Relaxed structures: P-421m BaS3(101) on I-42d CuInSe2(101)

2 cells of BaS3(101) on 3 of CuInSe2(101), with [010] along [11-1]; the film is strained by +3.4% and −1.3% in the plane and −0.9% along its normal. The learned potential PET-MAD placed the film on the substrate, for up to three pairs of terminations. DFT then relaxed up to 6 Å on each side of the interface, with the rest of the substrate held and the rest of the film rigid, and the same atoms of each slab alone.

The interface (24 Ba, 30 Cu, 30 In, 72 S and 60 Se atoms), relaxed in r2SCAN+rVV10:
216
Lattice="-2.893 6.4874 0 -14.4651 -6.4874 0 0 0 60.48" pbc="T T F"
Se -13.08 -0.687 6.743
Se -7.294 -0.687 6.743
Se -4.401 5.8 6.743
Se -15.65 -3.128 7.911
Se -9.864 -3.128 7.911
Se -6.971 3.359 7.911
In -14.028 1.174 8.119
In -8.242 1.174 8.119
In -2.456 1.174 8.119
In -11.549 -1.331 8.686
In -5.763 -1.331 8.686
In -2.87 5.156 8.686
Se -13.145 -5.708 9.646
Se -10.252 0.78 9.646
Se -4.466 0.78 9.646
Cu -14.609 -3.773 9.968
Cu -8.823 -3.773 9.968
Cu -5.93 2.715 9.968
Se -13.173 -1.92 10.681
Se -7.387 -1.92 10.681
Se -4.494 4.567 10.681
Cu -14.447 0.029 11.31
Cu -8.661 0.029 11.31
Cu -2.875 0.029 11.31
Se -13.031 1.921 11.837
Se -7.245 1.921 11.837
Se -1.458 1.921 11.837
In -11.572 -2.544 12.632
In -5.786 -2.544 12.632
In -2.893 3.944 12.632
Se -15.737 -0.599 13.279
Se -9.951 -0.599 13.279
Se -4.165 -0.599 13.279
In -14.465 -5.142 13.927
In -11.572 1.345 13.927
In -5.786 1.345 13.927
Se -13.019 -3.12 14.73
Se -7.233 -3.12 14.73
Se -4.34 3.368 14.73
Cu -14.465 -1.253 15.222
Cu -8.679 -1.253 15.222
Cu -2.893 -1.253 15.222
Se -13.193 0.691 15.869
Se -7.407 0.691 15.869
Se -1.621 0.691 15.869
Cu -11.572 -3.852 16.516
Cu -8.679 2.635 16.516
Cu -2.893 2.635 16.516
Se -15.912 -1.986 17.007
Se -10.126 -1.986 17.007
Se -7.233 4.502 17.007
In -14.465 -6.451 17.811
In -11.572 0.037 17.811
In -5.786 0.037 17.811
Se -12.844 -4.506 18.458
Se -9.951 1.981 18.458
Se -4.165 1.981 18.458
In -14.465 -2.562 19.106
In -8.679 -2.562 19.106
In -5.786 3.926 19.106
Se -13.019 -0.54 19.909
Se -7.233 -0.54 19.909
Se -1.447 -0.54 19.909
Cu -11.572 -5.16 20.4
Cu -8.679 1.327 20.4
Cu -2.893 1.327 20.4
Se -10.3 -3.216 21.048
Se -7.407 3.271 21.048
Se -1.621 3.271 21.048
Cu -11.572 -1.272 21.695
Cu -5.786 -1.272 21.695
Cu -2.893 5.216 21.695
Se -15.912 0.595 22.186
Se -10.126 0.595 22.186
Se -4.34 0.595 22.186
In -14.465 -3.87 22.99
In -8.679 -3.87 22.99
In -5.786 2.617 22.99
Se -12.844 -1.926 23.637
Se -7.058 -1.926 23.637
Se -4.165 4.561 23.637
In -14.465 0.018 24.285
In -8.679 0.018 24.285
In -2.893 0.018 24.285
Se -10.126 -4.447 25.088
Se -7.233 2.041 25.088
Se -1.447 2.041 25.088
Cu -11.572 -2.58 25.579
Cu -5.786 -2.58 25.579
Cu -2.893 3.907 25.579
Se -16.086 -0.636 26.227
Se -10.3 -0.636 26.227
Se -4.514 -0.636 26.227
Cu -5.713 1.349 26.807
Cu -14.506 -5.215 26.903
Cu -11.575 1.3 26.868
Se -13.07 -3.32 27.309
Se -10.151 3.185 27.33
Se -4.314 3.194 27.404
In -14.541 -1.366 28.226
In -8.678 -1.286 28.156
In -2.9 -1.279 28.172
Se -7.106 0.738 28.659
Se -12.895 0.61 28.757
Se -1.298 0.631 28.871
In -11.639 -3.922 29.39
In -8.762 2.612 29.454
In -2.955 2.544 29.562
Se -10.152 -1.902 30.228
Se -4.498 -1.718 30.261
Cu -11.165 0.372 30.282
Cu -5.46 0.477 30.277
Se -15.967 -1.921 30.375
Cu -0.185 -0.058 30.953
Se -13.036 -4.814 31.324
Cu -8.649 -3.26 31.398
Se -9.79 1.699 31.558
Se -4.485 2.125 31.611
Cu -5.528 4.247 31.614
Cu -14.958 -3.542 31.799
S -4.256 5.699 32.698
S -9.22 -3.614 33.559
Ba -4.97 -0.436 33.694
S -15.586 -3.872 33.948
Ba -12.203 -3.486 34.007
S -1.893 0.683 34.235
S -6.836 2.694 34.329
S -8.204 -0.448 34.388
S -14.047 -0.533 34.49
S -16.001 0.027 34.843
S -8.766 3.252 34.797
S -9.238 -2.129 35.03
Ba -3.645 4.137 35.381
Ba -10.824 0.864 35.515
S -5.757 1.815 35.905
S -13.116 -1.416 36.138
S -3.725 -1.204 36.673
S -10.967 -4.393 36.814
Ba -6.87 -1.176 37.208
Ba -14.124 -4.464 37.261
S -2.864 1.97 37.891
S -15.945 -1.4 37.96
S -8.695 1.881 37.982
S -10.125 -1.226 38.061
S -3.821 0.153 38.24
S -10.691 2.375 38.3
S -3.481 5.584 38.267
S -11.094 -3.037 38.389
Ba -12.926 -0.011 39.028
Ba -5.694 3.233 39.028
S -15.025 -2.371 39.559
S -7.792 0.873 39.559
S -12.897 -5.297 40.239
S -5.664 -2.053 40.239
Ba -8.833 -2.07 40.775
Ba -1.601 1.174 40.775
S -12.083 -2.129 41.489
S -10.688 0.989 41.525
S -4.85 1.115 41.489
S -3.456 4.232 41.525
S -13.038 -3.943 41.81
S -5.806 -0.7 41.81
S -12.683 1.512 41.851
S -5.45 4.756 41.851
Ba -14.87 -0.883 42.558
Ba -7.637 2.361 42.558
S -9.736 0.001 43.089
S -2.503 3.245 43.089
S -7.608 -2.925 43.769
S -0.375 0.319 43.769
Ba -10.777 -2.942 44.305
Ba -3.544 0.302 44.305
S -14.026 -3 45.018
S -6.794 0.243 45.018
S -12.632 0.117 45.054
S -5.399 3.361 45.054
S -14.982 -4.815 45.34
S -7.749 -1.571 45.34
S -14.626 0.641 45.381
S -7.394 3.884 45.381
Ba -9.581 1.489 46.087
Ba -2.348 4.733 46.087
S -11.679 -0.871 46.619
S -4.447 2.373 46.619
S -9.551 -3.797 47.298
S -2.319 -0.553 47.298
Ba -12.72 -3.814 47.835
Ba -5.488 -0.57 47.835
S -8.737 -0.628 48.548
S -1.505 2.615 48.548
S -14.575 -0.735 48.554
S -7.342 2.509 48.554
S -9.696 -2.449 48.875
S -16.567 -0.246 48.902
S -2.464 0.794 48.875
S -9.334 2.998 48.902
Ba -11.502 0.633 49.605
Ba -4.269 3.876 49.605
S -13.622 -1.726 50.117
S -6.389 1.518 50.117
S -11.637 -4.675 50.81
S -4.404 -1.431 50.81
Ba -14.861 -4.694 51.442
Ba -7.629 -1.45 51.442
S -16.407 -1.674 52.095
S -9.174 1.57 52.095
S -10.763 -1.58 52.218
S -3.531 1.664 52.218
S -11.654 -3.429 52.479
S -4.421 -0.185 52.479
S -11.167 2.073 52.488
S -3.934 5.316 52.488
Ba -13.496 -0.256 52.916
Ba -6.264 2.988 52.916
S -15.472 -2.525 53.732
S -8.239 0.719 53.732

The strained slab of P-421m BaS3(101) alone (24 Ba and 72 S atoms), relaxed in r2SCAN+rVV10:
96
Lattice="-2.893 6.4874 0 -14.4651 -6.4874 0 0 0 34.56" pbc="T T F"
S -9.19 -3.6 6.998
S -1.957 -0.357 6.998
Ba -12.183 -3.556 7.787
Ba -4.95 -0.313 7.787
S -15.485 -3.747 8.224
S -8.252 -0.503 8.224
S -13.941 -0.548 8.258
S -6.708 2.696 8.258
S -15.916 0.009 8.528
S -8.683 3.253 8.528
S -9.183 -2.329 8.635
S -1.95 0.914 8.635
Ba -10.886 0.979 9.272
Ba -3.654 4.223 9.272
S -13.025 -1.425 9.911
S -5.792 1.819 9.911
S -10.996 -4.44 10.607
S -3.763 -1.197 10.607
Ba -14.159 -4.462 11.09
Ba -6.926 -1.218 11.09
S -15.954 -1.389 11.836
S -10.127 -1.264 11.83
S -8.721 1.854 11.836
S -2.894 1.98 11.83
S -10.72 2.346 12.147
S -3.487 5.589 12.147
S -11.098 -3.069 12.172
S -3.866 0.174 12.172
Ba -12.946 -0.024 12.89
Ba -5.714 3.219 12.89
S -15.044 -2.384 13.421
S -7.812 0.86 13.421
S -12.917 -5.31 14.101
S -5.684 -2.066 14.101
Ba -8.853 -2.083 14.637
Ba -1.621 1.16 14.637
S -12.103 -2.142 15.35
S -10.708 0.975 15.386
S -4.87 1.102 15.35
S -3.475 4.219 15.386
S -13.058 -3.957 15.671
S -5.826 -0.713 15.671
S -12.703 1.499 15.713
S -5.47 4.743 15.713
Ba -14.89 -0.896 16.419
Ba -7.657 2.348 16.419
S -9.756 -0.012 16.951
S -2.523 3.232 16.951
S -7.628 -2.938 17.631
S -0.395 0.306 17.631
Ba -10.797 -2.955 18.167
Ba -3.564 0.289 18.167
S -14.046 -3.014 18.88
S -12.651 0.104 18.916
S -6.813 0.23 18.88
S -5.419 3.347 18.916
S -15.002 -4.828 19.201
S -7.769 -1.585 19.201
S -14.646 0.628 19.242
S -7.414 3.871 19.242
Ba -9.601 1.476 19.949
Ba -2.368 4.72 19.949
S -11.699 -0.884 20.48
S -4.466 2.36 20.48
S -9.571 -3.81 21.16
S -2.339 -0.566 21.16
Ba -12.74 -3.827 21.696
Ba -5.508 -0.583 21.696
S -14.595 -0.748 22.416
S -8.757 -0.641 22.41
S -7.362 2.495 22.416
S -1.524 2.602 22.41
S -9.716 -2.462 22.737
S -2.484 0.781 22.737
S -16.587 -0.259 22.764
S -9.354 2.985 22.764
Ba -11.521 0.62 23.466
Ba -4.289 3.863 23.466
S -13.642 -1.739 23.978
S -6.409 1.505 23.978
S -11.657 -4.688 24.672
S -4.424 -1.444 24.672
Ba -14.881 -4.707 25.303
Ba -7.648 -1.463 25.303
S -16.427 -1.687 25.957
S -9.194 1.557 25.957
S -10.783 -1.593 26.079
S -3.55 1.65 26.079
S -11.673 -3.442 26.34
S -4.441 -0.198 26.34
S -11.186 2.059 26.35
S -3.954 5.303 26.35
Ba -13.516 -0.269 26.778
Ba -6.283 2.975 26.778
S -15.491 -2.538 27.594
S -8.259 0.705 27.594

The interface (24 Ba, 30 Cu, 30 In, 72 S and 60 Se atoms), relaxed in r2SCAN+rVV10:
216
Lattice="-2.893 6.4874 0 -14.4651 -6.4874 0 0 0 60.48" pbc="T T F"
Se -12.857 -4.429 6.595
Se -9.964 2.059 6.595
Se -4.178 2.059 6.595
Cu -14.464 -5.808 7.369
Cu -11.571 0.68 7.369
Cu -5.785 0.68 7.369
Cu -14.17 -3.112 7.964
Cu -8.384 -3.112 7.964
Cu -5.491 3.376 7.964
Se -13.161 -0.758 8.143
Se -7.375 -0.758 8.143
Se -4.482 5.729 8.143
In -11.69 -5.101 8.787
In -8.797 1.387 8.787
In -3.011 1.387 8.787
Se -15.82 -3.203 9.602
Se -10.034 -3.203 9.602
Se -7.141 3.284 9.602
In -11.594 -1.179 10.191
In -5.808 -1.179 10.191
In -2.915 5.309 10.191
Se -13.01 -5.686 10.993
Se -10.117 0.802 10.993
Se -4.331 0.802 10.993
Cu -14.465 -3.834 11.485
Cu -8.679 -3.834 11.485
Cu -5.786 2.654 11.485
Se -13.193 -1.889 12.132
Se -7.407 -1.889 12.132
Se -4.514 4.598 12.132
Cu -14.465 0.055 12.78
Cu -8.679 0.055 12.78
Cu -2.893 0.055 12.78
Se -13.019 1.922 13.271
Se -7.233 1.922 13.271
Se -1.447 1.921 13.271
In -11.572 -2.544 14.075
In -5.786 -2.544 14.075
In -2.893 3.944 14.075
Se -15.737 -0.599 14.722
Se -9.951 -0.599 14.722
Se -4.165 -0.599 14.722
In -14.465 -5.142 15.369
In -11.572 1.345 15.369
In -5.786 1.345 15.369
Se -13.019 -3.12 16.173
Se -7.233 -3.12 16.173
Se -4.34 3.368 16.173
Cu -14.465 -1.253 16.664
Cu -8.679 -1.253 16.664
Cu -2.893 -1.253 16.664
Se -13.193 0.691 17.311
Se -7.407 0.691 17.311
Se -1.621 0.691 17.311
Cu -11.572 -3.852 17.959
Cu -8.679 2.635 17.959
Cu -2.893 2.635 17.959
Se -15.912 -1.986 18.45
Se -10.126 -1.986 18.45
Se -7.233 4.502 18.45
In -14.465 -6.451 19.253
In -11.572 0.037 19.253
In -5.786 0.037 19.253
Se -12.844 -4.506 19.901
Se -9.951 1.981 19.901
Se -4.165 1.981 19.901
In -14.465 -2.562 20.548
In -8.679 -2.562 20.548
In -5.786 3.926 20.548
Se -13.019 -0.54 21.352
Se -7.233 -0.54 21.352
Se -1.447 -0.54 21.352
Cu -11.572 -5.16 21.843
Cu -8.679 1.327 21.843
Cu -2.893 1.327 21.843
Se -10.3 -3.216 22.49
Se -7.407 3.271 22.49
Se -1.621 3.271 22.49
Cu -11.572 -1.272 23.138
Cu -5.786 -1.272 23.138
Cu -2.893 5.216 23.138
Se -15.912 0.595 23.629
Se -10.126 0.595 23.629
Se -4.34 0.595 23.629
In -14.465 -3.87 24.432
In -8.679 -3.87 24.432
In -5.786 2.617 24.432
Se -12.844 -1.926 25.08
Se -7.058 -1.926 25.08
Se -4.165 4.561 25.08
In -14.465 0.018 25.727
In -8.679 0.018 25.727
In -2.893 0.018 25.727
Se -10.144 -4.459 26.531
Se -7.242 2.04 26.513
Se -1.431 2.036 26.555
Cu -5.779 -2.549 27.046
Cu -11.634 -2.631 27.056
Cu -2.827 3.958 27.058
Se -10.31 -0.686 27.606
Se -16.07 -0.551 27.71
Se -4.496 -0.612 27.688
Cu -11.77 1.101 28.367
Cu -5.944 1.228 28.392
Cu -14.557 -5.117 28.496
Se -10.217 2.98 28.636
Se -4.533 3.222 28.618
Se -13.05 -3.258 28.903
In -8.627 -1.399 29.483
In -2.9 -1.18 29.721
In -14.359 -1.103 29.667
In -8.098 2.543 29.995
In -2.459 2.877 30.016
Se -6.918 0.321 30.385
Se -1.261 0.681 30.507
Se -12.793 0.755 30.487
In -11.456 -3.713 30.978
Se -10.208 -1.562 31.449
Se -16.108 -1.724 31.488
Se -7.108 4.194 31.596
S -12.8 -4.155 33.083
S -5.408 -0.433 33.54
Ba -8.426 -0.674 34.02
Ba -1.368 2.549 34.018
S -11.879 -0.931 34.449
S -10.332 2.365 34.508
S -4.535 2.61 34.633
S -3.108 5.648 34.589
S -12.712 -2.766 34.758
S -9.411 -3.596 34.853
S -2.184 -0.312 34.917
S -5.514 0.852 35.159
Ba -14.458 0.587 35.604
Ba -7.221 3.882 35.581
S -9.386 1.476 36.14
S -16.567 -1.727 36.195
S -14.537 -4.768 36.874
S -7.287 -1.489 36.896
Ba -10.427 -1.527 37.394
Ba -3.239 1.724 37.404
S -13.647 -1.598 38.067
S -12.265 1.523 38.11
S -5.043 4.794 38.134
S -6.485 1.69 38.187
S -11.37 -4.455 38.415
S -14.626 -3.398 38.437
S -4.15 -1.211 38.454
S -7.43 -0.135 38.482
Ba -16.495 -0.336 39.18
Ba -9.262 2.908 39.18
S -11.361 0.548 39.711
S -4.128 3.792 39.711
S -9.233 -2.378 40.391
S -2 0.866 40.391
Ba -12.402 -2.395 40.927
Ba -5.169 0.849 40.927
S -15.651 -2.454 41.64
S -8.419 0.79 41.64
S -14.257 0.664 41.676
S -7.024 3.907 41.676
S -13.358 -5.3 42.003
S -6.126 -2.056 42.003
S -9.374 -1.025 41.962
S -2.142 2.219 41.962
Ba -11.206 2.036 42.71
Ba -3.973 5.28 42.71
S -13.304 -0.324 43.241
S -6.072 2.92 43.241
S -11.177 -3.25 43.921
S -3.944 -0.006 43.921
Ba -14.345 -3.267 44.457
Ba -7.113 -0.023 44.457
S -16.2 -0.208 45.206
S -10.362 -0.082 45.17
S -8.968 3.036 45.206
S -3.13 3.162 45.17
S -8.069 -2.928 45.533
S -11.318 -1.896 45.491
S -0.837 0.316 45.533
S -4.085 1.347 45.491
Ba -13.149 1.164 46.239
Ba -5.917 4.408 46.239
S -15.248 -1.195 46.771
S -8.015 2.048 46.771
S -13.12 -4.121 47.45
S -5.888 -0.878 47.45
Ba -9.056 -0.895 47.987
Ba -1.824 2.349 47.987
S -12.306 -0.953 48.7
S -10.911 2.184 48.706
S -5.073 2.29 48.7
S -3.678 5.427 48.706
S -13.265 -2.774 49.027
S -6.032 0.47 49.027
S -10.01 -3.815 49.054
S -2.777 -0.571 49.054
Ba -15.07 0.308 49.757
Ba -7.838 3.552 49.757
S -9.958 1.193 50.269
S -2.725 4.437 50.269
S -7.973 -1.756 50.962
S -0.74 1.488 50.962
Ba -11.197 -1.775 51.593
Ba -3.965 1.469 51.593
S -12.743 1.245 52.247
S -5.51 4.489 52.247
S -14.332 -1.905 52.37
S -7.099 1.339 52.37
S -11.842 -4.74 52.64
S -15.222 -3.754 52.63
S -4.61 -1.496 52.64
S -7.99 -0.51 52.63
Ba -17.065 -0.58 53.068
Ba -9.832 2.663 53.068
S -11.808 0.394 53.884
S -4.575 3.637 53.884
